Relaxed structures: F-43m BeS(110) on Fd-3m Ge(110)

4 cells of BeS(110) on 3 of Ge(110), with [1-10] along [1-1-2]; the film is strained by +0.7% and +0.7% in the plane and −0.2% along its normal. The learned potential PET-MAD placed the film on the substrate, for up to three pairs of terminations. DFT then relaxed up to 6 Å on each side of the interface, with the rest of the substrate held and the rest of the film rigid, and the same atoms of each slab alone.

The interface (44 Be, 66 Ge, 6 H and 44 S atoms), relaxed in r2SCAN+rVV10:
160
Lattice="4.0008 5.658 0 -8.0016 5.658 0 0 0 53.76" pbc="T T F"
H 0.011 1.942 6.639
H -6 5.136 6.635
H -1.999 5.136 6.635
H 2.002 5.136 6.635
H -3.99 7.6 6.639
H 0.011 7.6 6.639
Ge -3.997 2.852 7.881
Ge 0.004 2.852 7.881
Ge -1.997 4.229 7.881
Ge 2.004 4.229 7.881
Ge -3.997 8.509 7.881
Ge -1.997 9.887 7.881
Ge 0.004 1.418 9.852
Ge -5.998 5.659 9.852
Ge -1.997 5.659 9.852
Ge 2.004 5.659 9.852
Ge -3.997 7.076 9.852
Ge 0.004 7.076 9.852
Ge -3.999 2.829 11.855
Ge 0.002 2.829 11.855
Ge -5.999 4.246 11.854
Ge -1.998 4.246 11.854
Ge 2.003 4.246 11.854
Ge -3.999 8.487 11.855
Ge 0 1.415 13.855
Ge -6.001 5.658 13.855
Ge -2 5.658 13.855
Ge 2 5.658 13.855
Ge -4.001 7.072 13.855
Ge 0 7.072 13.855
Ge -4.001 2.829 15.856
Ge 0 2.829 15.856
Ge -6.001 4.244 15.856
Ge -2 4.244 15.856
Ge 2 4.244 15.856
Ge -4.001 8.487 15.856
Ge 0 1.415 17.856
Ge -6.001 5.658 17.856
Ge -2 5.658 17.856
Ge 2 5.658 17.856
Ge -4.001 7.072 17.856
Ge 0 7.072 17.856
Ge -4.001 2.829 19.857
Ge 0 2.829 19.857
Ge -6.001 4.244 19.857
Ge -2 4.244 19.857
Ge 2 4.244 19.857
Ge -4.001 8.487 19.857
Ge 0 1.415 21.857
Ge -6.001 5.658 21.857
Ge -2 5.658 21.857
Ge 2 5.658 21.857
Ge -4.001 7.072 21.857
Ge 0 7.072 21.857
Ge -2.018 4.213 23.82
Ge 2 4.233 23.843
Ge -3.984 8.526 23.836
Ge -0.017 2.826 23.858
Ge -5.977 4.276 23.881
Ge 0 8.442 23.888
Ge -2.015 5.574 25.813
Ge -6.018 5.839 25.806
Ge -3.917 7.057 25.771
Ge -0.09 1.476 25.919
Ge 1.999 5.58 25.859
Ge -0.018 6.987 25.872
Ge -5.784 4.183 27.539
Ge -3.852 8.551 27.7
Ge -0.157 3.174 27.759
Ge 0.048 8.271 27.93
Ge 2.222 4.327 28
Ge -2.272 4.443 27.95
S -5.263 4.85 29.843
Be -3.188 5.493 29.821
S -3.18 7.624 29.826
S -1.142 1.968 29.873
Be -1.148 8.36 29.928
Be 2.488 5.507 29.962
S 0.513 4.992 30.204
Be 0.527 2.989 30.426
Be -2.265 2.77 31.611
Be -6.321 5.562 31.562
S -6.207 7.678 31.648
Be -4.222 8.4 31.58
S -4.288 10.494 31.572
S -2.34 4.875 31.664
S -0.262 7.732 31.695
Be -0.383 5.643 31.837
S -1.261 2.035 33.331
S -5.321 4.891 33.333
Be 2.732 5.563 33.332
S -3.271 7.701 33.336
Be 0.733 2.751 33.381
S 0.728 4.866 33.429
Be -3.326 5.577 33.362
Be -1.284 8.444 33.371
Be -2.285 2.753 35.072
S -2.281 4.873 35.071
Be -6.286 5.582 35.072
Be -0.285 5.582 35.072
S -6.282 7.702 35.071
S -0.281 7.702 35.071
Be -4.286 8.411 35.072
S -4.282 10.531 35.071
S -1.281 2.044 36.789
Be 0.715 2.753 36.789
S -5.282 4.873 36.789
S 0.719 4.873 36.789
Be -3.285 5.582 36.789
Be 2.716 5.582 36.789
S -3.282 7.702 36.789
Be -1.285 8.411 36.789
Be -2.285 2.753 38.506
S -2.281 4.873 38.506
Be -6.286 5.582 38.506
Be -0.285 5.582 38.506
S -6.282 7.702 38.506
S -0.281 7.702 38.506
Be -4.286 8.411 38.506
S -4.282 10.531 38.506
S -1.281 2.044 40.223
Be 0.715 2.753 40.223
S -5.282 4.873 40.223
S 0.719 4.873 40.223
Be -3.285 5.582 40.223
Be 2.716 5.582 40.223
S -3.282 7.702 40.223
Be -1.285 8.411 40.223
Be -2.285 2.753 41.94
S -2.281 4.873 41.94
Be -6.286 5.582 41.94
Be -0.285 5.582 41.94
S -6.282 7.702 41.94
S -0.281 7.702 41.94
Be -4.286 8.411 41.94
S -4.282 10.531 41.94
Be 0.712 2.756 43.629
Be -3.289 5.585 43.629
Be 2.713 5.585 43.629
Be -1.288 8.414 43.629
S -1.287 2.048 43.657
S -5.287 4.877 43.657
S 0.714 4.877 43.657
S -3.287 7.706 43.657
Be -2.283 2.756 45.406
S -2.276 4.873 45.355
Be -6.284 5.585 45.406
Be -0.283 5.585 45.406
S -6.277 7.702 45.355
S -0.276 7.702 45.355
Be -4.284 8.414 45.406
S -4.277 10.531 45.355
Be 0.437 2.954 46.658
Be -3.564 5.782 46.658
Be 2.437 5.782 46.658
Be -1.564 8.611 46.658
S -1.324 2.076 47.144
S -5.325 4.905 47.144
S 0.676 4.905 47.144
S -3.325 7.734 47.144

The strained slab of F-43m BeS(110) alone (44 Be and 44 S atoms), relaxed in r2SCAN+rVV10:
88
Lattice="4.0008 5.658 0 -8.0016 5.658 0 0 0 30.72" pbc="T T F"
S -1.317 2.073 6.712
S -5.318 4.902 6.711
S 0.683 4.902 6.712
S -3.318 7.731 6.711
Be 0.453 2.943 7.176
Be -3.548 5.772 7.176
Be 2.454 5.772 7.176
Be -1.547 8.601 7.176
Be -2.282 2.755 8.442
Be -6.283 5.584 8.442
Be -0.282 5.584 8.442
Be -4.283 8.413 8.442
S -2.279 4.874 8.501
S -6.279 7.703 8.501
S -0.278 7.703 8.501
S -4.279 10.532 8.501
S -1.289 2.052 10.208
Be 0.713 2.758 10.23
S -5.29 4.881 10.208
S 0.712 4.881 10.208
Be -3.288 5.587 10.23
Be 2.714 5.587 10.23
S -3.289 7.71 10.208
Be -1.287 8.416 10.23
Be -2.284 2.755 11.926
S -2.28 4.875 11.925
Be -6.285 5.584 11.926
Be -0.284 5.584 11.926
S -6.281 7.704 11.925
S -0.28 7.704 11.925
Be -4.285 8.413 11.926
S -4.281 10.533 11.925
S -1.28 2.046 13.642
Be 0.716 2.755 13.643
S -5.281 4.875 13.642
S 0.72 4.875 13.642
Be -3.285 5.584 13.643
Be 2.717 5.584 13.643
S -3.281 7.704 13.642
Be -1.284 8.413 13.643
Be -2.284 2.755 15.36
S -2.28 4.875 15.36
Be -6.285 5.584 15.36
Be -0.284 5.584 15.36
S -6.281 7.704 15.36
S -0.28 7.704 15.36
Be -4.285 8.413 15.36
S -4.281 10.533 15.36
S -1.28 2.046 17.077
Be 0.716 2.755 17.077
S -5.281 4.875 17.077
S 0.72 4.875 17.077
Be -3.285 5.584 17.077
Be 2.717 5.584 17.077
S -3.281 7.704 17.077
Be -1.284 8.413 17.077
Be -2.284 2.755 18.794
S -2.28 4.875 18.794
Be -6.285 5.584 18.794
Be -0.284 5.584 18.794
S -6.281 7.704 18.794
S -0.28 7.704 18.794
Be -4.285 8.413 18.794
S -4.281 10.533 18.794
S -1.286 2.05 20.511
Be 0.713 2.758 20.483
S -5.287 4.879 20.511
S 0.715 4.879 20.511
Be -3.288 5.587 20.483
Be 2.713 5.587 20.483
S -3.286 7.708 20.511
Be -1.287 8.416 20.483
S -2.276 4.875 22.209
S -6.276 7.704 22.209
S -0.275 7.704 22.209
S -4.276 10.533 22.209
Be -2.283 2.758 22.26
Be -6.283 5.587 22.26
Be -0.282 5.587 22.26
Be -4.283 8.416 22.26
Be 0.438 2.955 23.512
Be -3.563 5.785 23.512
Be 2.438 5.785 23.512
Be -1.563 8.614 23.512
S -1.323 2.078 23.997
S -5.324 4.907 23.997
S 0.677 4.907 23.997
S -3.324 7.736 23.997
